Relaxed structures from a DFT study of the Y adatom on Y-terminated CrB-type YSi(010)

They can include metastable forms and reference structures, such as a clean host or a free molecule. Learned potentials proposed many of the starting structures, and made any amorphous part.

A slab (Si32Y33), relaxed in r2SCAN with the first 16 atoms held:
65
Lattice="7.6815 -8.57 0 7.6815 8.57 0 0 0 23" pbc="T T F"
Y 6.721 -6.428 6.5
Y 2.881 -2.143 6.5
Y 6.721 -2.142 6.5
Y 10.562 -2.143 6.5
Y 2.881 2.143 6.5
Y 6.721 2.142 6.5
Y 10.562 2.143 6.5
Y 6.721 6.428 6.5
Si 4.801 -4.285 7.185
Si 8.642 -4.285 7.185
Si 0.96 0 7.185
Si 4.801 0 7.185
Si 8.642 0 7.185
Si 12.482 0 7.185
Si 4.801 4.285 7.185
Si 8.642 4.285 7.185
Si 6.721 -4.285 8.759
Si 10.562 -4.284 8.755
Si 2.881 -0.001 8.755
Si 6.721 0 8.759
Si 10.562 -0.002 8.753
Si 14.402 0 8.759
Si 6.721 4.285 8.759
Si 10.562 4.287 8.753
Y 8.643 -6.428 9.426
Y 4.802 -2.143 9.427
Y 8.641 -2.143 9.427
Y 12.483 -2.142 9.427
Y 4.799 2.142 9.426
Y 8.649 2.143 9.418
Y 12.475 2.143 9.418
Y 8.641 6.428 9.427
Y 10.562 0.007 11.745
Y 10.562 4.279 11.746
Y 6.726 -4.286 11.766
Y 10.562 -4.281 11.758
Y 2.88 -0.004 11.76
Y 6.716 0.002 11.766
Y 14.408 0.002 11.766
Y 6.716 4.284 11.766
Si 8.654 -6.428 12.434
Si 4.803 -2.146 12.441
Si 8.639 -2.139 12.441
Si 12.484 -2.139 12.441
Si 4.788 2.142 12.434
Si 8.632 2.143 12.43
Si 12.492 2.143 12.43
Si 8.639 6.424 12.441
Si 6.715 -6.427 14.036
Si 2.88 -2.164 14.02
Si 6.722 -2.143 14.044
Si 10.562 -2.122 14.02
Si 6.727 2.143 14.037
Si 10.562 2.143 14.04
Si 6.721 6.427 14.044
Si 2.88 2.142 14.058
Y 4.804 -4.296 14.635
Y 8.639 0.011 14.634
Y 12.485 0.011 14.634
Y 8.639 4.274 14.635
Y 8.68 -4.291 14.691
Y 0.998 0.004 14.691
Y 4.763 0.004 14.692
Y 4.762 4.28 14.691
Y 2.881 2.139 16.846
